Relaxed surfaces of W5B2Ta5Ti (Amm2)

Miller indices refer to the conventional cell with roughly a = 3.2 Å, b = 3.2 Å, c = 37.4 Å. A slab's termination, or an adsorbate's site, needn't be the most stable one. Unless it was free, the lattice is the bulk crystal's, which may come from another functional.

A (001) slab (2 B, 5 Ta, 1 Ti and 5 W atoms), relaxed in r2SCAN with the first 6 atoms held:
13
Lattice="3.1741 0 0 0 3.238 0 0 0 32.1311" pbc="T T F"
W 0 0 11.701
Ta 1.587 1.619 13.31
W 0 0 14.941
Ta 1.587 1.619 16.573
W 0 0 18.197
Ta 1.587 1.619 19.818
Ti 0 1.619 7.571
B 1.587 0 8.223
B 0 0 9.224
Ta 1.587 1.619 10.025
W 0 0 21.452
Ta 1.587 1.619 23.089
W 0 0 24.541

A (110) slab (20 B, 50 Ta, 10 Ti and 50 W atoms), relaxed in r2SCAN:
130
Lattice="4.5342 0 0 0 37.7182 0 0 0 25.1" pbc="T T F"
W 1.113 12.425 7.509
Ta 3.423 14.03 7.55
Ta 3.456 17.255 7.546
B 1.071 10.088 7.605
Ta 3.332 10.802 7.628
W 1.174 15.644 7.556
W 1.192 18.85 7.565
Ta 3.458 20.446 7.554
W 1.18 22.065 7.579
Ta 3.434 23.674 7.579
W 1.124 25.297 7.569
Ti 3.317 26.907 7.617
B 1.066 27.588 7.646
Ta 2.347 1.62 8.498
W 0.069 3.26 8.533
Ta 2.319 4.899 8.548
B 4.518 8.963 8.524
B 4.509 28.717 8.499
W 0.011 31.206 8.505
Ta 2.309 32.804 8.526
W 0.064 34.456 8.511
Ta 2.343 36.077 8.493
W 0.078 37.708 8.517
W 0.019 6.492 8.561
Ti 2.229 8.202 8.639
Ta 2.234 29.504 8.631
B 3.402 9.934 9.781
Ta 1.137 10.751 9.823
W 3.416 12.407 9.769
Ta 1.168 14.013 9.79
W 3.45 15.617 9.79
Ta 1.193 17.237 9.804
W 3.461 18.855 9.795
Ta 1.193 20.467 9.806
W 3.453 22.091 9.796
Ta 1.172 23.707 9.806
W 3.416 25.308 9.781
Ti 1.125 26.927 9.822
B 3.394 27.726 9.767
W 2.349 -0.003 10.714
Ta 0.081 1.622 10.735
W 2.343 3.257 10.728
Ta 0.063 32.819 10.744
W 2.34 34.452 10.72
Ta 0.08 36.082 10.733
Ta 0.069 4.896 10.761
W 2.321 6.509 10.773
Ti 0.04 8.142 10.833
B 2.299 28.723 10.846
Ta 0.035 29.533 10.816
W 2.319 31.209 10.759
B 2.303 8.93 10.859
B 1.197 9.898 12.024
Ta 3.462 10.711 12.04
Ti 3.456 26.964 12.019
B 1.19 27.751 12.007
W 1.197 12.381 12.061
Ta 3.466 13.986 12.074
W 1.201 15.607 12.084
Ta 3.468 17.234 12.089
W 1.201 18.855 12.092
Ta 3.468 20.469 12.089
W 1.201 22.098 12.085
Ta 3.465 23.737 12.07
W 1.197 25.341 12.058
W 0.091 -0.004 13.008
Ta 2.358 1.61 13.011
W 0.091 3.239 13.015
Ta 2.361 4.878 13.03
W 0.095 6.482 13.042
W 0.094 31.241 13.039
Ta 2.36 32.845 13.026
W 0.091 34.466 13.016
Ta 2.358 36.093 13.011
Ti 2.37 8.105 13.081
B 0.102 8.892 13.093
B 0.094 28.758 13.076
Ta 2.364 29.57 13.06
B 3.523 27.789 14.241
B 3.527 9.864 14.254
Ta 1.256 10.674 14.284
W 3.507 12.349 14.341
Ta 1.223 23.755 14.339
W 3.505 25.368 14.327
Ti 1.251 27.001 14.267
Ta 1.228 13.96 14.356
W 3.485 15.593 14.38
Ta 1.212 17.223 14.367
W 3.477 18.856 14.386
Ta 1.21 20.481 14.365
W 3.483 22.116 14.372
Ta 0.099 1.608 15.294
W 2.373 3.232 15.304
Ta 0.119 4.848 15.294
W 2.41 6.448 15.319
Ti 0.166 8.068 15.278
B 2.432 8.867 15.333
B 2.424 28.793 15.319
Ta 0.155 29.61 15.277
W 2.41 31.266 15.332
Ta 0.123 32.872 15.31
W 2.376 34.476 15.31
Ta 0.099 36.096 15.297
W 2.365 37.714 15.305
Ta 3.592 10.645 16.469
W 1.273 25.351 16.539
Ti 3.597 27.061 16.461
B 1.317 9.858 16.601
W 1.28 12.347 16.595
Ta 3.516 13.945 16.574
W 1.228 15.597 16.589
Ta 3.483 17.218 16.607
W 1.214 18.849 16.583
Ta 3.479 20.479 16.602
W 1.223 22.119 16.567
Ta 3.507 23.758 16.552
B 1.308 27.822 16.576
Ta 2.368 1.587 17.546
W 0.111 3.206 17.521
Ta 2.392 4.815 17.521
W 0.168 6.438 17.531
Ti 2.509 8.048 17.483
B 0.226 8.729 17.454
B 0.221 28.947 17.495
Ta 2.494 29.662 17.472
W 0.117 34.503 17.544
W 0.1 37.709 17.535
W 0.179 31.284 17.591
Ta 2.403 32.889 17.55
Ta 2.37 36.114 17.554

A (111) slab (10 B, 25 Ta, 5 Ti and 25 W atoms), relaxed in r2SCAN with the first 19 atoms held:
65
Lattice="4.5342 0 0 1.111 18.8931 0 0 0 25.0216" pbc="T T F"
W 2.312 6.339 10.64
Ti 4.579 7.964 10.737
B 2.312 8.737 10.784
B 1.201 9.668 11.975
Ta 3.468 10.468 12.023
W 1.201 12.14 12.124
Ta 3.468 13.746 12.22
W 1.201 15.374 12.318
Ta 3.468 17.003 12.416
W 1.201 18.624 12.513
Ta 2.357 1.349 12.611
W 4.625 2.978 12.709
Ta 2.357 4.606 12.806
W 4.625 6.203 12.902
Ti 2.357 7.828 13
B 4.625 8.602 13.046
B 3.514 9.532 14.238
Ta 1.246 10.332 14.286
W 3.514 12.004 14.386
B 1.077 10.057 7.58
Ta 3.335 10.775 7.639
W 1.119 12.407 7.598
Ta 3.428 14.024 7.721
W 1.177 15.653 7.815
Ta 3.459 17.271 7.898
W 1.191 18.883 8.016
Ta 2.343 1.602 8.095
W 4.601 3.228 8.22
Ta 2.314 4.852 8.325
W 4.551 6.428 8.401
Ti 2.232 8.12 8.538
B 4.522 8.893 8.456
B 3.408 9.799 9.746
Ta 1.143 10.616 9.824
W 3.421 12.28 9.847
Ta 1.172 13.893 9.945
W 3.453 15.505 10.033
Ta 1.194 17.132 10.139
W 3.461 18.759 10.224
Ta 4.615 1.481 10.338
W 2.34 3.109 10.423
Ta 4.597 4.739 10.54
Ta 1.233 13.607 14.493
W 3.487 15.233 14.604
Ta 1.212 16.859 14.689
W 3.476 18.482 14.802
Ta 0.097 1.208 14.885
W 2.37 2.836 14.99
Ta 4.648 4.458 15.068
W 2.403 6.063 15.163
Ti 4.691 7.689 15.186
B 2.42 8.485 15.273
Ta 3.587 10.214 16.472
B 1.311 9.416 16.571
W 1.282 11.897 16.664
Ta 3.52 13.481 16.711
W 1.228 15.114 16.821
Ta 3.485 16.726 16.932
W 1.211 18.339 17.01
Ta 2.364 1.059 17.122
W 4.642 2.69 17.19
Ta 2.387 4.312 17.278
W 4.693 5.952 17.362
Ti 2.502 7.57 17.383
B 4.752 8.253 17.384

A (1 0 12) slab (10 B, 25 Ta, 5 Ti and 25 W atoms), relaxed in r2SCAN with the first 13 atoms held:
65
Lattice="3.1741 0 0 -1.5871 27.076 0 0 0 24.6392" pbc="T T F"
B 0 24.727 11.961
Ta 0 22.31 12.126
Ta 0 17.7 12.227
W 1.587 19.982 12.2
Ta 0 13.103 12.313
W 1.587 15.402 12.269
W 1.587 6.222 12.429
Ta 0 8.52 12.386
W 1.587 10.811 12.35
W 1.587 1.648 12.492
Ta 0 3.924 12.472
Ti 1.587 26.428 12.533
B 1.587 24.03 12.679
B 0 20.101 7.614
W 1.587 15.274 7.731
Ta 0 8.441 7.849
W 1.587 10.729 7.82
Ta 0 13.011 7.764
Ta 0 17.593 7.751
Ta 0 3.855 7.931
W 1.587 6.145 7.901
W 1.587 1.562 7.989
B 1.587 19.414 8.027
Ti 1.587 21.804 8.043
W 0 24.137 8.019
Ta 1.587 26.336 8.011
B 0 22.435 9.704
W 1.587 17.649 9.91
Ta 0 20.005 9.917
W 1.587 13.054 10.015
Ta 0 15.339 9.979
Ta 0 6.186 10.135
W 1.587 8.478 10.088
Ta 0 10.768 10.062
Ta 0 1.593 10.223
W 1.587 3.892 10.163
W 0 26.388 10.24
Ti 1.587 24.119 10.283
B 1.587 21.722 10.413
B 0 27.032 14.239
Ta 0 24.613 14.388
W 1.587 17.735 14.532
Ta 0 20.03 14.475
W 1.587 22.31 14.465
Ta 0 10.856 14.636
W 1.587 13.145 14.613
Ta 0 15.44 14.563
Ti 0 1.668 14.729
Ta 0 6.282 14.718
W 1.587 8.568 14.676
W 1.587 3.987 14.769
B 1.587 26.329 14.935
B 1.586 2.255 16.588
Ta 0 26.948 16.6
W 1.587 20.056 16.721
Ta 0 22.343 16.707
W 1.587 24.582 16.685
Ta 0 13.182 16.847
W 1.587 15.48 16.798
Ta 0 17.77 16.768
Ti 0 4.046 16.898
W 1.587 6.377 16.944
Ta 0 8.609 16.923
W 1.587 10.89 16.879
B -0.001 1.576 17.006

A (113) slab (10 B, 25 Ta, 5 Ti and 25 W atoms), relaxed in r2SCAN with the first 26 atoms held:
65
Lattice="4.5342 0 0 -1.2013 19.1632 0 0 0 26.5651" pbc="T T F"
W 1.111 18.764 11.273
Ta 0.045 1.196 11.56
W 2.312 2.802 11.85
B 3.423 9.532 11.911
Ta 0.045 4.407 12.139
Ta 1.156 10.321 12.054
W 2.312 5.982 12.423
W 3.423 11.969 12.351
Ta 1.156 13.552 12.636
Ti 0.045 7.584 12.712
B 2.312 8.346 12.849
W 3.423 15.157 12.926
Ta 1.156 16.763 13.215
W -1.111 18.362 13.503
Ta 2.357 0.794 13.791
W 0.09 2.4 14.08
B 1.201 9.13 14.142
Ta 3.468 9.919 14.284
Ta 2.357 4.005 14.37
W 1.201 11.567 14.581
W 0.09 5.58 14.654
Ti 2.357 7.182 14.943
Ta 3.468 13.15 14.867
B 0.09 7.944 15.08
W 1.201 14.755 15.156
Ta 3.468 16.361 15.446
B 3.265 10.476 7.621
Ta 1.008 11.189 7.769
W 3.326 12.817 7.903
Ta 1.104 14.399 8.208
Ti -0.135 8.472 8.354
B 2.184 9.317 8.409
W 3.382 16.003 8.489
Ta 1.12 17.601 8.773
W 0.045 0.017 9.075
Ta 2.307 1.59 9.352
W 0.037 3.189 9.664
B 1.084 9.943 9.725
Ta 2.297 4.779 9.908
Ta 3.36 10.766 9.912
W 1.097 12.411 10.123
W 0.016 6.334 10.216
Ti 2.257 7.978 10.446
Ta 3.385 13.991 10.399
B -0.019 8.744 10.613
W 1.129 15.578 10.678
Ta 3.395 17.169 10.973
W 1.183 17.939 15.748
Ta 0.108 0.366 16.02
W 2.372 1.957 16.321
Ta 1.261 9.566 16.443
B 3.518 8.767 16.457
Ta 0.108 3.564 16.551
W 3.504 11.204 16.832
W 2.392 5.228 17.086
Ti 0.167 6.858 17.11
Ta 1.219 12.76 17.058
B 2.418 7.544 17.163
W 3.473 14.36 17.363
Ta 1.199 15.922 17.656
W -1.075 17.504 17.934
Ta 1.178 19.06 18.231
W 0.112 1.508 18.476
Ta 2.375 2.977 18.774
W 0.117 4.535 18.829

A (115) slab (10 B, 25 Ta, 5 Ti and 25 W atoms), relaxed in r2SCAN with the first 23 atoms held:
65
Lattice="4.5342 0 0 1.0207 19.6921 0 0 0 25.456" pbc="T T F"
Ta 0.975 15.667 10.853
W 4.444 4.423 11.024
W 3.243 17.229 11.322
Ta 2.177 5.985 11.494
B 1.021 11.102 11.848
Ta 0.975 18.792 11.792
W 4.444 7.517 11.954
Ta 3.288 11.87 12.079
W 2.222 0.655 12.259
Ti 2.177 9.076 12.422
B 4.444 9.818 12.645
W 1.021 13.474 12.56
Ta 4.489 2.207 12.725
Ta 3.288 15.014 13.023
W 2.222 3.77 13.195
W 1.021 16.576 13.493
Ta 4.489 5.332 13.664
B 3.333 10.45 14.019
Ta 3.288 18.14 13.962
W 2.222 6.865 14.125
Ta 1.066 11.218 14.249
W 0 0.003 14.43
Ti 4.489 8.424 14.593
Ta 4.472 0.537 7.684
B 0.83 12.556 7.667
Ta 3.108 13.226 7.899
W 2.199 2.043 8.018
W 4.149 8.862 7.958
Ti 1.958 10.541 8.136
W 0.9 14.813 8.216
B 4.281 11.197 8.274
Ta 4.463 3.535 8.424
Ta 3.213 16.327 8.682
W 2.198 5.115 8.877
W 0.964 17.853 9.145
Ta 4.456 6.557 9.357
W 2.169 8.185 9.567
Ta 3.231 19.413 9.552
B 3.185 11.791 9.727
Ta 0.931 12.557 9.994
W 4.474 1.315 10.104
Ti 4.367 9.771 10.255
W 3.219 14.154 10.386
B 2.094 10.492 10.48
Ta 2.199 2.874 10.557
B 2.232 9.176 14.792
W 3.324 12.812 14.754
Ta 2.247 1.546 14.895
Ta 1.05 14.357 15.169
W 4.507 3.11 15.342
W 3.307 15.922 15.821
Ta 2.242 4.708 15.896
Ta 1.027 17.519 16.124
W 4.527 6.271 16.301
B 1.123 9.808 16.299
Ta 3.395 10.565 16.359
W 3.288 19.011 16.569
Ti 2.306 7.827 16.691
B 4.549 8.51 16.842
W 1.095 12.168 16.887
Ta 4.523 0.881 17.027
Ta 3.345 13.587 17.305
W 2.247 2.378 17.428
W 1.066 15.153 17.57
Ta 4.509 3.873 17.766

A (017) slab (8 B, 20 Ta, 4 Ti and 20 W atoms), relaxed in r2SCAN with the first 21 atoms held:
52
Lattice="3.238 0 0 0 21.888 0 0 0 27.4182" pbc="T T F"
W 0 1.613 11.808
Ti 1.619 11.019 11.823
Ta 1.619 14.045 11.764
W 0 8.811 12.364
Ta 1.619 21.297 12.351
B 0 12.549 12.724
Ta 1.619 6.627 12.92
W 0 19.085 12.89
Ta 1.619 16.874 13.43
W 0 4.416 13.459
B 0 10.881 13.584
Ta 1.619 2.205 13.998
W 0 14.682 13.981
W 0 0.002 14.543
Ta 1.619 12.434 14.498
Ti 1.619 9.408 14.558
W 0 7.2 15.099
Ta 1.619 19.686 15.086
B 0 10.938 15.459
W 0 17.474 15.625
Ta 1.619 5.016 15.655
Ta 1.619 9.757 7.61
W 0 7.689 8.022
Ta 1.619 5.465 8.549
W 0 3.28 9.111
Ti 1.619 12.701 9.232
Ta 1.619 1.068 9.65
W 0 10.438 9.601
B 0 14.056 10.124
Ta 1.619 8.245 10.206
W 0 20.764 10.195
W 0 6.029 10.708
Ta 1.619 18.556 10.72
B 0 12.465 10.9
Ta 1.619 3.834 11.25
W 0 16.321 11.178
W 0 2.724 16.183
Ta 1.619 15.253 16.18
B 0 9.337 16.261
Ta 1.619 0.529 16.72
W 0 13.081 16.74
Ti 1.619 7.867 17.22
Ta 1.619 10.872 17.197
W 0 20.215 17.239
W 0 5.821 17.643
Ta 1.619 18.02 17.788
B 0 9.417 18.082
W 0 15.81 18.328
B 0 7.819 18.847
Ta 1.619 13.623 18.898
W 0 11.394 19.437
Ta 1.619 9.223 19.746

A (013) slab (8 B, 20 Ta, 4 Ti and 20 W atoms), relaxed in r2SCAN with the first 18 atoms held:
52
Lattice="3.238 0 0 0 19.4508 0 0 0 27.1105" pbc="T T F"
Ta 1.619 11.92 11.557
Ta 1.619 5.904 11.675
W 0 0.78 12.018
Ta 1.619 15.104 12.36
Ti 1.619 9.033 12.465
W 0 3.934 12.814
B 0 10.755 12.899
Ta 1.619 18.267 13.159
W 0 13.155 13.505
W 0 7.066 13.605
Ta 1.619 1.963 13.953
B 0 9.396 14.193
W 0 16.296 14.298
Ta 1.619 11.143 14.634
Ta 1.619 5.127 14.752
W 0 0.003 15.095
Ta 1.619 14.327 15.438
Ti 1.619 8.256 15.542
W 0 8.725 7.623
Ta 1.619 3.503 7.936
B 0 10.912 8.265
W 0 17.901 8.319
Ta 1.619 6.793 8.527
Ta 1.619 12.542 8.586
W 0 1.622 8.887
Ta 1.619 15.947 9.226
Ti 1.619 9.773 9.461
W 0 4.716 9.663
B 0 11.506 9.921
Ta 1.619 19.064 10.045
W 0 13.937 10.323
W 0 7.83 10.518
Ta 1.619 2.751 10.873
B 0 10.17 11.182
W 0 17.075 11.191
W 0 3.149 15.908
B 0 9.972 15.915
Ta 1.619 17.473 16.241
W 0 12.391 16.6
W 0 6.279 16.764
Ta 1.619 1.162 17.068
B 0 8.642 17.193
W 0 15.498 17.458
Ta 1.619 10.399 17.666
Ta 1.619 4.286 17.862
W 0 18.599 18.226
Ti 1.619 7.631 18.538
Ta 1.619 13.436 18.602
W 0 2.34 18.78
B 0 9.251 18.851
Ta 1.619 16.72 19.18
W 0 11.466 19.528

A (106) slab (8 B, 20 Ta, 4 Ti and 20 W atoms), relaxed in r2SCAN with the first 20 atoms held:
52
Lattice="3.1741 0 0 -1.5871 21.2138 0 0 0 26.3238" pbc="T T F"
Ta 0 10.197 11.035
B 1.587 5.898 11.429
W 1.587 19.658 11.626
W 1.587 12.389 11.728
B 0 5.008 11.887
Ta 1.587 0.635 12.318
Ta 0 14.581 12.42
Ti 0 7.328 12.513
W 0 2.807 13.021
W 1.587 16.763 13.117
W 1.587 9.516 13.207
Ta 1.587 5.037 13.693
Ta 0 18.948 13.812
Ta 0 11.68 13.914
B 1.587 7.38 14.307
W 1.587 21.141 14.504
W 1.587 13.871 14.606
B 0 6.491 14.765
Ta 1.587 2.118 15.197
Ta 0 16.064 15.298
W 1.587 6.597 7.67
Ta 1.587 2.072 8.173
Ta 0 8.659 8.198
Ta 0 16.05 8.251
B 1.587 4.394 8.597
W 1.587 18.106 8.776
B 0 3.603 8.929
W 1.587 10.85 8.877
Ta 0 20.287 9.413
Ta 0 13.001 9.527
Ti 0 5.856 9.662
W 0 1.318 10.097
W 1.587 15.268 10.22
W 1.587 8.03 10.346
Ta 1.587 3.566 10.844
Ta 0 17.471 10.958
Ti 0 8.8 15.361
W 0 4.271 15.901
W 1.587 18.254 15.989
W 1.587 11.013 16.123
Ta 1.587 6.496 16.587
Ta 0 20.454 16.68
Ta 0 13.261 16.799
B 1.587 8.788 17.273
W 0 1.449 17.41
W 1.587 15.405 17.459
B 0 7.992 17.574
Ti 0 10.298 18.001
Ta 1.587 3.632 18.059
Ta 0 17.581 18.135
W 0 5.702 18.601
W 1.587 19.663 18.639

A (015) slab (8 B, 20 Ta, 4 Ti and 20 W atoms), relaxed in r2SCAN with the first 23 atoms held:
52
Lattice="3.238 0 0 0 20.4606 0 0 0 27.8341" pbc="T T F"
Ti 1.619 9.326 11.628
W 0 17.462 11.607
Ta 1.619 2.112 12.036
B 0 10.962 12.316
Ta 1.619 15.343 12.437
W 0 7.21 12.459
W 0 0.003 12.87
Ta 1.619 5.12 13.301
W 0 13.245 13.276
B 0 9.425 13.391
Ta 1.619 18.351 13.703
W 0 3.001 14.132
Ta 1.619 11.086 14.09
W 0 16.231 14.533
Ti 1.619 8.095 14.553
Ta 1.619 0.881 14.961
B 0 9.731 15.242
W 0 5.979 15.385
Ta 1.619 14.112 15.363
W 0 19.232 15.796
Ta 1.619 3.889 16.227
W 0 12.014 16.202
B 0 8.194 16.316
Ta 1.619 7.513 7.625
W 0 5.519 8.312
Ti 1.619 10.646 8.841
Ta 1.619 3.389 9.129
W 0 8.457 9.507
B 0 12.116 9.543
Ta 1.619 16.539 9.687
W 0 1.305 9.946
W 0 14.484 10.293
Ta 1.619 6.356 10.401
B 0 10.644 10.517
Ta 1.619 19.667 10.746
W 0 4.222 11.199
Ta 1.619 12.338 11.168
Ta 1.619 17.109 16.625
Ta 1.619 9.88 16.985
W 0 1.696 17.066
Ti 1.619 6.895 17.423
W 0 14.98 17.465
Ta 1.619 20.05 17.883
W 0 4.921 18.106
B 0 8.569 18.09
Ta 1.619 12.843 18.312
W 0 17.94 18.691
B 0 7.068 19.041
W 0 10.711 19.195
Ta 1.619 15.824 19.528
Ta 1.619 8.584 19.75
W 0 13.775 20.181
